Relaxed structures: P63/mmc Zr(10-11) on Im-3m V(110)

2 cells of Zr(10-11) on 6 of V(110), with [2-1-1-3] along [001]; the film is strained by +2.0% and −2.6% in the plane and +0.4% along its normal. The learned potential PET-MAD placed the film on the substrate, for up to three pairs of terminations. DFT then relaxed up to 6 Å on each side of the interface, with the rest of the substrate held and the rest of the film rigid, and the same atoms of each slab alone.

The interface (V36Zr20), relaxed in r2SCAN+rVV10:
56
Lattice="-3.4397 -4.8645 0 4.2996 -4.8645 0 0 0 35.84" pbc="T T F"
V -1.717 -6.093 6.562
V 0.862 -6.093 6.562
V -2.577 -3.66 6.562
V 0.002 -3.66 6.562
V 2.582 -3.66 6.562
V -0.857 -1.228 6.562
V 0.001 -7.306 8.527
V -0.859 -4.874 8.527
V 1.72 -4.874 8.527
V -1.719 -2.441 8.527
V 0.861 -2.441 8.527
V 0.001 -0.009 8.527
V -1.721 -6.082 10.662
V 0.859 -6.082 10.662
V -2.58 -3.65 10.662
V -0.001 -3.65 10.662
V 2.579 -3.65 10.662
V -0.861 -1.218 10.662
V -0.008 -7.309 12.722
V -3.426 -4.874 12.725
V -0.86 -4.87 12.733
V 1.727 -4.875 12.75
V -1.708 -2.437 12.744
V 0.867 -2.444 12.745
V -1.721 -6.083 14.836
V -2.55 -3.667 14.843
V 2.581 -3.668 14.832
V 0.872 -6.081 14.851
V 0.006 -3.661 14.871
V -0.849 -1.249 14.853
V 0.077 -7.216 16.734
V 4.229 -4.857 16.783
V -0.812 -4.867 16.93
V 1.748 -4.785 16.969
V -1.669 -2.558 17.021
V 0.838 -2.442 16.954
Zr -0.465 -7.729 19.189
Zr -2.593 -5.268 19.238
Zr 2.095 -5.948 19.518
Zr -0.005 -3.527 19.534
Zr 1.741 -8.209 21.675
Zr -0.43 -5.807 21.676
Zr 2.069 -3.917 22.042
Zr -0.091 -1.459 22.057
Zr 1.662 -6.196 24.102
Zr -0.488 -3.763 24.102
Zr 0.678 -9.123 24.517
Zr -1.472 -6.691 24.517
Zr 1.574 -4.147 26.544
Zr -0.576 -1.714 26.544
Zr 0.714 -7.183 27.057
Zr -1.436 -4.751 27.057
Zr 3.572 -4.681 28.916
Zr 1.423 -2.248 28.916
Zr 0.595 -5.227 29.324
Zr -1.555 -2.795 29.324

The strained slab of P63/mmc Zr(10-11) alone (Zr20), relaxed in r2SCAN+rVV10:
20
Lattice="-3.4397 -4.8645 0 4.2996 -4.8645 0 0 0 23.04" pbc="T T F"
Zr -0.345 -7.8 6.489
Zr -2.495 -5.368 6.489
Zr 2.233 -5.917 6.898
Zr 0.083 -3.484 6.899
Zr 1.665 -8.24 8.803
Zr -0.485 -5.809 8.802
Zr 2.058 -3.946 9.27
Zr -0.092 -1.514 9.27
Zr 1.69 -6.237 11.311
Zr -0.46 -3.805 11.311
Zr 0.705 -9.164 11.727
Zr -1.444 -6.732 11.727
Zr 1.602 -4.188 13.754
Zr -0.548 -1.756 13.754
Zr 0.742 -7.224 14.267
Zr -1.408 -4.792 14.267
Zr 3.6 -4.722 16.126
Zr 1.45 -2.29 16.126
Zr 0.623 -5.268 16.534
Zr -1.527 -2.836 16.534
